Relaxed structures: Pnma GeSe(001) on I-42d MgSiAs2(100)

3 cells of GeSe(001) on 2 of MgSiAs2(100), with [100] along [001]; the film is strained by +3.9% and −2.1% in the plane and −2.1% along its normal. The learned potential PET-MAD placed the film on the substrate, for up to three pairs of terminations. DFT then relaxed up to 6 Å on each side of the interface, with the rest of the substrate held and the rest of the film rigid, and the same atoms of each slab alone.

The interface (64 As, 60 Ge, 32 Mg, 60 Se and 32 Si atoms), relaxed in r2SCAN+rVV10:
248
Lattice="0 10.6697 0 -11.8016 0 0 0 0 60.48" pbc="T T F"
Si -6.625 6.379 6.718
Si -0.724 6.379 6.718
As -9.745 1.557 8.201
As -3.845 1.557 8.201
As -6.694 4.639 8.21
As -0.793 4.639 8.21
Mg -11.393 10.383 8.319
Mg -5.493 10.383 8.319
As -10.845 6.448 8.428
As -4.944 6.448 8.428
As -7.612 9.03 8.503
As -1.711 9.03 8.503
Mg -11.616 2.61 9.75
Mg -5.715 2.61 9.75
Si -8.849 0.053 9.754
Si -2.949 0.053 9.754
Mg -8.795 5.276 9.75
Mg -2.894 5.276 9.75
Si -6.028 7.956 9.941
Si -0.127 7.956 9.941
As -10.355 9.343 11.057
As -4.454 9.343 11.057
As -7.55 1.348 11.277
As -1.649 1.348 11.277
As -7.244 6.618 11.392
As -1.343 6.618 11.392
As -10.311 4.01 11.513
As -4.41 4.01 11.513
Mg -5.901 0 12.787
Mg 0 0 12.787
Si -8.851 2.667 12.787
Si -2.95 2.667 12.787
Si -5.901 5.335 12.787
Si 0 5.335 12.787
Mg -8.851 8.002 12.787
Mg -2.95 8.002 12.787
As -7.376 4.001 14.049
As -1.475 4.001 14.049
As -10.114 1.334 14.262
As -4.213 1.334 14.262
As -10.539 6.669 14.262
As -4.638 6.669 14.262
As -7.376 9.336 14.475
As -1.475 9.336 14.475
Si -8.851 0 15.737
Si -2.95 0 15.737
Mg -5.901 2.667 15.737
Mg 0 2.667 15.737
Mg -8.851 5.335 15.737
Mg -2.95 5.335 15.737
Si -5.901 8.002 15.737
Si 0 8.002 15.737
As -10.326 9.336 17
As -4.426 9.336 17
As -7.589 1.334 17.213
As -1.688 1.334 17.213
As -7.163 6.669 17.213
As -1.262 6.669 17.213
As -10.326 4.001 17.425
As -4.426 4.001 17.425
Mg -5.901 0 18.688
Mg 0 0 18.688
Si -8.851 2.667 18.688
Si -2.95 2.667 18.688
Si -5.901 5.335 18.688
Si 0 5.335 18.688
Mg -8.851 8.002 18.688
Mg -2.95 8.002 18.688
As -7.376 4.001 19.95
As -1.475 4.001 19.95
As -10.114 1.334 20.163
As -4.213 1.334 20.163
As -10.539 6.669 20.163
As -4.638 6.669 20.163
As -7.376 9.336 20.376
As -1.475 9.336 20.376
Si -8.851 0 21.638
Si -2.95 0 21.638
Mg -5.901 2.667 21.638
Mg 0 2.667 21.638
Mg -8.851 5.335 21.638
Mg -2.95 5.335 21.638
Si -5.901 8.002 21.638
Si 0 8.002 21.638
As -10.326 9.336 22.901
As -4.426 9.336 22.901
As -7.589 1.334 23.113
As -1.688 1.334 23.113
As -7.163 6.669 23.113
As -1.262 6.669 23.113
As -10.326 4.001 23.326
As -4.426 4.001 23.326
Mg -5.901 0 24.589
Mg 0 0 24.589
Si -8.851 2.667 24.589
Si -2.95 2.667 24.589
Si -5.901 5.335 24.589
Si 0 5.335 24.589
Mg -8.851 8.002 24.589
Mg -2.95 8.002 24.589
As -7.283 3.893 25.897
As -1.512 4.042 25.865
As -4.12 1.269 26.041
As -4.717 6.766 26.042
As -10.188 1.424 26.058
As -10.535 6.605 26.145
As -7.5 9.44 26.18
As -1.463 9.286 26.263
Mg -3.155 5.295 27.475
Mg -8.523 5.504 27.529
Si -5.961 8.231 27.47
Si -9.093 10.59 27.484
Si -2.848 0.001 27.57
Mg -5.996 2.127 27.579
Mg -11.787 2.792 27.565
Si -0.067 7.933 27.575
As -4.622 9.698 28.786
As -10.609 9.437 28.88
As -1.367 1.165 29.032
As -1.749 6.959 29.046
As -6.846 6.857 29.149
As -7.673 0.787 29.165
As -10.062 4.135 29.158
As -4.577 3.606 29.279
Mg -4.297 7.339 29.859
Mg -8.304 8.846 29.96
Si -8.727 2.586 30.208
Si -2.525 2.824 30.194
Ge -1.658 5.124 30.62
Ge -9.811 6.063 30.706
Ge -6.558 3.674 30.793
Se -3.7 5.737 31.929
Se -9.7 1.674 32.177
Se -2.202 1.818 32.303
Se -11.717 5.338 32.33
Se -7.902 5.298 32.264
Se -5.926 1.946 32.399
Ge -7.762 7.79 32.665
Ge -11.761 7.903 32.718
Ge -3.681 8.149 32.805
Ge -11.789 2.541 33.643
Ge -7.928 2.413 33.948
Ge -3.984 2.657 33.942
Se -9.749 7.647 34.327
Se -5.799 7.695 34.282
Se -11.791 0.133 34.49
Se -1.847 7.747 34.513
Se -7.843 0.013 34.639
Se -3.972 0.195 34.644
Ge -5.837 5.2 34.917
Ge -1.929 5.233 34.942
Ge -9.783 5.138 34.966
Ge -9.868 10.55 36.216
Ge -1.947 10.575 36.205
Ge -5.887 10.547 36.319
Se -11.773 5.483 36.617
Se -7.805 5.485 36.586
Se -3.915 5.489 36.61
Se -9.822 2.368 36.751
Se -5.888 2.368 36.751
Se -1.954 2.368 36.751
Ge -11.789 7.967 37.205
Ge -7.855 7.967 37.205
Ge -3.921 7.967 37.205
Ge -11.789 2.631 38.422
Ge -7.855 2.631 38.422
Ge -3.921 2.631 38.422
Se -9.822 7.704 38.876
Se -5.888 7.704 38.876
Se -1.954 7.704 38.876
Se -11.787 0.153 38.987
Se -7.854 0.153 38.987
Se -3.92 0.153 38.987
Ge -9.821 5.226 39.444
Ge -5.887 5.226 39.444
Ge -1.953 5.226 39.444
Ge -9.821 10.562 40.658
Ge -5.887 10.562 40.658
Ge -1.954 10.562 40.658
Se -11.788 5.49 41.115
Se -7.854 5.49 41.115
Se -3.92 5.49 41.115
Se -9.822 2.368 41.226
Se -5.888 2.368 41.226
Se -1.954 2.368 41.226
Ge -11.789 7.967 41.68
Ge -7.855 7.967 41.68
Ge -3.921 7.967 41.68
Ge -11.789 2.631 42.897
Ge -7.855 2.631 42.897
Ge -3.921 2.631 42.897
Se -9.822 7.704 43.352
Se -5.888 7.704 43.352
Se -1.954 7.704 43.352
Se -11.787 0.153 43.462
Se -7.854 0.153 43.462
Se -3.92 0.153 43.462
Ge -9.821 5.226 43.919
Ge -5.887 5.226 43.919
Ge -1.953 5.226 43.919
Ge -9.821 10.562 45.133
Ge -5.887 10.562 45.133
Ge -1.954 10.562 45.133
Se -11.788 5.49 45.59
Se -7.854 5.49 45.59
Se -3.92 5.49 45.59
Se -9.822 2.368 45.701
Se -5.888 2.368 45.701
Se -1.954 2.368 45.701
Ge -11.789 7.967 46.155
Ge -7.855 7.967 46.155
Ge -3.921 7.967 46.155
Ge -11.789 2.631 47.372
Ge -7.855 2.631 47.372
Ge -3.921 2.631 47.372
Se -9.822 7.704 47.827
Se -5.888 7.704 47.827
Se -1.954 7.704 47.827
Se -11.787 0.153 47.937
Se -7.854 0.153 47.937
Se -3.92 0.153 47.937
Ge -9.819 5.242 48.456
Ge -5.885 5.242 48.456
Ge -1.951 5.242 48.456
Ge -9.821 10.504 49.595
Ge -5.887 10.504 49.595
Ge -1.953 10.504 49.595
Se -11.787 5.502 50.117
Se -7.853 5.502 50.117
Se -3.919 5.502 50.117
Se -9.825 2.337 50.232
Se -5.891 2.337 50.232
Se -1.957 2.337 50.232
Ge -11.791 7.964 50.74
Ge -7.857 7.964 50.74
Ge -3.924 7.964 50.74
Ge -11.792 2.64 51.861
Ge -7.858 2.64 51.861
Ge -3.925 2.64 51.861
Se -11.789 0.098 52.358
Se -7.855 0.098 52.358
Se -3.921 0.098 52.358
Se -9.822 7.574 52.385
Se -5.889 7.574 52.385
Se -1.955 7.574 52.385
Ge -9.824 9.756 53.68
Ge -5.89 9.756 53.68
Ge -1.956 9.756 53.68

The strained slab of Pnma GeSe(001) alone (60 Ge and 60 Se atoms), relaxed in r2SCAN+rVV10:
120
Lattice="0 10.6697 0 -11.8016 0 0 0 0 35.84" pbc="T T F"
Ge -9.841 4.431 6.593
Ge -5.906 4.43 6.595
Ge -1.972 4.432 6.594
Se -9.842 2.24 7.862
Se -5.909 2.238 7.862
Se -1.974 2.241 7.862
Se -7.874 5.409 7.946
Se -3.939 5.412 7.945
Se -0.005 5.412 7.946
Ge -7.875 7.973 8.374
Ge -3.939 7.976 8.374
Ge -0.005 7.975 8.371
Ge -7.876 2.626 9.523
Ge -3.942 2.626 9.521
Ge -0.007 2.627 9.522
Se -9.842 7.695 10.021
Se -5.907 7.695 10.021
Se -1.972 7.695 10.02
Se -7.875 0.153 10.097
Se -3.941 0.153 10.097
Se -0.006 0.154 10.097
Ge -9.84 5.165 10.608
Ge -5.907 5.166 10.606
Ge -1.973 5.165 10.607
Ge -9.842 10.563 11.771
Ge -5.909 10.564 11.771
Ge -1.974 10.564 11.77
Se -7.873 5.484 12.263
Se -3.941 5.484 12.263
Se -0.007 5.484 12.263
Se -9.842 2.366 12.386
Se -5.908 2.366 12.386
Se -1.974 2.366 12.386
Ge -7.875 7.965 12.84
Ge -3.942 7.965 12.84
Ge -0.008 7.965 12.84
Ge -7.876 2.629 14.058
Ge -3.942 2.629 14.058
Ge -0.008 2.629 14.058
Se -9.842 7.702 14.512
Se -5.909 7.702 14.512
Se -1.975 7.702 14.512
Se -7.874 0.151 14.622
Se -3.94 0.151 14.622
Se -0.006 0.151 14.622
Ge -9.842 5.224 15.079
Ge -5.908 5.224 15.079
Ge -1.974 5.224 15.079
Ge -9.842 10.56 16.294
Ge -5.908 10.56 16.294
Ge -1.974 10.56 16.294
Se -7.874 5.488 16.751
Se -3.941 5.488 16.751
Se -0.007 5.488 16.751
Se -9.842 2.366 16.861
Se -5.908 2.366 16.861
Se -1.974 2.366 16.861
Ge -7.875 7.965 17.316
Ge -3.942 7.965 17.316
Ge -0.008 7.965 17.316
Ge -7.876 2.629 18.533
Ge -3.942 2.629 18.533
Ge -0.008 2.629 18.533
Se -9.842 7.702 18.987
Se -5.909 7.702 18.987
Se -1.975 7.702 18.987
Se -7.874 0.151 19.098
Se -3.94 0.151 19.098
Se -0.006 0.151 19.098
Ge -9.842 5.224 19.555
Ge -5.908 5.224 19.555
Ge -1.974 5.224 19.555
Ge -9.842 10.56 20.769
Ge -5.908 10.56 20.769
Ge -1.974 10.56 20.769
Se -7.874 5.488 21.226
Se -3.941 5.488 21.226
Se -0.007 5.488 21.226
Se -9.842 2.366 21.337
Se -5.908 2.366 21.337
Se -1.974 2.366 21.337
Ge -7.875 7.965 21.791
Ge -3.942 7.965 21.791
Ge -0.008 7.965 21.791
Ge -7.876 2.629 23.008
Ge -3.942 2.629 23.008
Ge -0.008 2.629 23.008
Se -9.842 7.702 23.463
Se -5.909 7.702 23.463
Se -1.975 7.702 23.463
Se -7.874 0.151 23.573
Se -3.94 0.151 23.573
Se -0.006 0.151 23.573
Ge -9.839 5.24 24.092
Ge -5.905 5.24 24.092
Ge -1.972 5.24 24.092
Ge -9.841 10.502 25.231
Ge -5.907 10.502 25.231
Ge -1.974 10.502 25.231
Se -7.873 5.5 25.753
Se -3.939 5.5 25.753
Se -0.005 5.5 25.753
Se -9.846 2.335 25.867
Se -5.912 2.335 25.867
Se -1.978 2.335 25.867
Ge -7.878 7.962 26.376
Ge -3.944 7.962 26.376
Ge -0.01 7.962 26.376
Ge -7.879 2.638 27.497
Ge -3.945 2.638 27.497
Ge -0.011 2.638 27.497
Se -7.876 0.096 27.994
Se -3.942 0.096 27.994
Se -0.008 0.096 27.994
Se -9.843 7.572 28.021
Se -5.909 7.572 28.021
Se -1.975 7.572 28.021
Ge -9.844 9.754 29.316
Ge -5.91 9.754 29.316
Ge -1.977 9.754 29.316

The interface (64 As, 60 Ge, 32 Mg, 60 Se and 32 Si atoms), relaxed in r2SCAN+rVV10:
248
Lattice="0 10.6697 0 -11.8016 0 0 0 0 60.48" pbc="T T F"
As -10.023 7.578 6.918
As -4.122 7.578 6.918
As -8.027 9.164 7.171
As -2.126 9.164 7.171
Si -9.249 0.045 8.541
Si -3.349 0.045 8.541
Si -5.922 8.213 8.485
Si -0.021 8.213 8.485
Mg -9.239 5.86 8.678
Mg -3.338 5.86 8.678
Mg -11.201 1.802 8.859
Mg -5.3 1.802 8.859
As -7.679 1.326 9.83
As -1.778 1.326 9.83
As -7.077 6.591 9.827
As -1.176 6.591 9.827
As -10.546 9.426 10.05
As -4.646 9.426 10.05
As -10.339 3.968 10.115
As -4.439 3.968 10.115
Si -8.818 2.676 11.403
Si -2.917 2.676 11.403
Si -5.909 5.321 11.421
Si -0.008 5.321 11.421
Mg -8.806 7.977 11.406
Mg -2.905 7.977 11.406
Mg -6.085 0.164 11.572
Mg -0.184 0.164 11.572
As -7.376 4.001 12.695
As -1.475 4.001 12.695
As -10.114 1.334 12.908
As -4.213 1.334 12.908
As -10.539 6.669 12.908
As -4.638 6.669 12.908
As -7.376 9.336 13.12
As -1.475 9.336 13.12
Si -8.851 0 14.383
Si -2.95 0 14.383
Mg -5.901 2.667 14.383
Mg 0 2.667 14.383
Mg -8.851 5.335 14.383
Mg -2.95 5.335 14.383
Si -5.901 8.002 14.383
Si 0 8.002 14.383
As -10.326 9.336 15.645
As -4.426 9.336 15.645
As -7.589 1.334 15.858
As -1.688 1.334 15.858
As -7.163 6.669 15.858
As -1.262 6.669 15.858
As -10.326 4.001 16.071
As -4.426 4.001 16.071
Mg -5.901 0 17.333
Mg 0 0 17.333
Si -8.851 2.667 17.333
Si -2.95 2.667 17.333
Si -5.901 5.335 17.333
Si 0 5.335 17.333
Mg -8.851 8.002 17.333
Mg -2.95 8.002 17.333
As -7.376 4.001 18.596
As -1.475 4.001 18.596
As -10.114 1.334 18.809
As -4.213 1.334 18.809
As -10.539 6.669 18.809
As -4.638 6.669 18.809
As -7.376 9.336 19.021
As -1.475 9.336 19.021
Si -8.851 0 20.284
Si -2.95 0 20.284
Mg -5.901 2.667 20.284
Mg 0 2.667 20.284
Mg -8.851 5.335 20.284
Mg -2.95 5.335 20.284
Si -5.901 8.002 20.284
Si 0 8.002 20.284
As -10.326 9.336 21.546
As -4.426 9.336 21.546
As -7.589 1.334 21.759
As -1.688 1.334 21.759
As -7.163 6.669 21.759
As -1.262 6.669 21.759
As -10.326 4.001 21.972
As -4.426 4.001 21.972
Mg -5.901 0 23.234
Mg 0 0 23.234
Si -8.851 2.667 23.234
Si -2.95 2.667 23.234
Si -5.901 5.335 23.234
Si 0 5.335 23.234
Mg -8.851 8.002 23.234
Mg -2.95 8.002 23.234
As -7.376 4.001 24.497
As -1.475 4.001 24.497
As -10.114 1.334 24.709
As -4.213 1.334 24.709
As -10.539 6.669 24.709
As -4.638 6.669 24.709
As -1.478 9.326 24.921
As -7.361 9.308 24.959
Mg -8.671 5.578 26.126
Mg -5.978 2.541 26.161
Mg -0.072 2.569 26.234
Mg -3.003 5.302 26.186
Si -0.042 7.963 26.204
Si -5.794 8.053 26.212
Si -8.882 10.648 26.179
Si -2.96 10.643 26.197
As -10.408 4.329 27.484
As -10.307 9.27 27.474
As -4.486 9.483 27.542
As -7.803 1.427 27.662
As -1.481 6.787 27.682
As -1.546 0.948 27.805
As -4.261 3.639 27.804
As -6.885 6.665 27.768
Si -9.281 2.86 28.866
Si -5.895 4.779 29.018
Si -0.058 5.376 28.982
Mg -8.472 8.335 29.08
Mg -6.043 0.333 29.244
Si -2.826 2.333 29.198
Mg -2.967 8.273 29.412
Mg -11.631 10.293 29.542
Ge -5.045 6.731 29.95
As -0.935 3.507 30.265
As -7.655 3.83 30.332
As -10.786 1.969 30.438
Ge -11.629 7.323 30.451
Ge -8.45 6.227 30.643
As -4.405 1.641 30.839
Se -7.874 10.111 30.865
Se -3.934 9.989 31.486
Se -2.005 6.873 31.579
Se -6.375 6.809 31.96
Se -0.445 10.298 32.27
Ge -2.328 4.404 32.41
Se -10.126 6.677 32.356
Ge -6.38 9.328 32.675
Ge -10.202 4.068 32.846
Ge -6.13 3.755 33.139
Ge -2.426 9.682 33.617
Ge -10.657 9.721 34.036
Se -0.514 4.546 34.245
Se -6.282 1.445 34.307
Se -10.163 1.515 34.347
Se -2.449 1.487 34.26
Se -8.2 4.59 34.479
Se -4.263 4.628 34.592
Ge -0.423 7.052 34.768
Ge -8.195 7.127 34.858
Ge -4.368 7.1 34.873
Ge -0.473 1.832 35.909
Ge -8.203 1.799 36.023
Ge -4.336 1.792 35.982
Se -10.246 6.874 36.414
Se -2.331 6.901 36.483
Se -8.243 9.978 36.536
Se -4.309 9.978 36.536
Se -0.375 9.978 36.536
Se -6.301 6.901 36.578
Ge -10.21 4.38 36.99
Ge -6.277 4.38 36.99
Ge -2.343 4.38 36.99
Ge -10.21 9.716 38.207
Ge -6.277 9.716 38.207
Ge -2.343 9.716 38.207
Se -8.243 4.643 38.661
Se -4.309 4.643 38.661
Se -0.376 4.643 38.661
Se -10.209 1.524 38.772
Se -6.275 1.524 38.772
Se -2.341 1.524 38.772
Ge -8.243 7.12 39.229
Ge -4.309 7.12 39.229
Ge -0.375 7.12 39.229
Ge -8.243 1.784 40.443
Ge -4.309 1.784 40.443
Ge -0.375 1.784 40.443
Se -10.209 6.857 40.9
Se -6.275 6.857 40.9
Se -2.341 6.857 40.9
Se -8.243 9.978 41.011
Se -4.309 9.978 41.011
Se -0.375 9.978 41.011
Ge -10.21 4.38 41.465
Ge -6.277 4.38 41.465
Ge -2.343 4.38 41.465
Ge -10.21 9.716 42.682
Ge -6.277 9.716 42.682
Ge -2.343 9.716 42.682
Se -8.243 4.643 43.137
Se -4.309 4.643 43.137
Se -0.376 4.643 43.137
Se -10.209 1.524 43.247
Se -6.275 1.524 43.247
Se -2.341 1.524 43.247
Ge -8.243 7.12 43.704
Ge -4.309 7.12 43.704
Ge -0.375 7.12 43.704
Ge -8.243 1.784 44.918
Ge -4.309 1.784 44.918
Ge -0.375 1.784 44.918
Se -10.209 6.857 45.375
Se -6.275 6.857 45.375
Se -2.341 6.857 45.375
Se -8.243 9.978 45.486
Se -4.309 9.978 45.486
Se -0.375 9.978 45.486
Ge -10.21 4.38 45.94
Ge -6.277 4.38 45.94
Ge -2.343 4.38 45.94
Ge -10.21 9.716 47.157
Ge -6.277 9.716 47.157
Ge -2.343 9.716 47.157
Se -8.243 4.643 47.612
Se -4.309 4.643 47.612
Se -0.376 4.643 47.612
Se -10.209 1.524 47.722
Se -6.275 1.524 47.722
Se -2.341 1.524 47.722
Ge -8.24 7.105 48.242
Ge -4.306 7.105 48.242
Ge -0.372 7.105 48.242
Ge -8.242 1.842 49.38
Ge -4.309 1.842 49.38
Ge -0.375 1.842 49.38
Se -10.208 6.845 49.902
Se -6.274 6.845 49.902
Se -2.34 6.845 49.902
Se -8.247 10.009 50.017
Se -4.313 10.009 50.017
Se -0.379 10.009 50.017
Ge -10.213 4.382 50.525
Ge -6.279 4.382 50.525
Ge -2.345 4.382 50.525
Ge -10.214 9.706 51.646
Ge -6.28 9.706 51.646
Ge -2.346 9.706 51.646
Se -10.211 1.579 52.143
Se -6.277 1.579 52.143
Se -2.343 1.579 52.143
Se -8.244 4.772 52.17
Se -4.31 4.772 52.17
Se -0.376 4.772 52.17
Ge -8.245 2.59 53.466
Ge -4.311 2.59 53.466
Ge -0.378 2.59 53.466
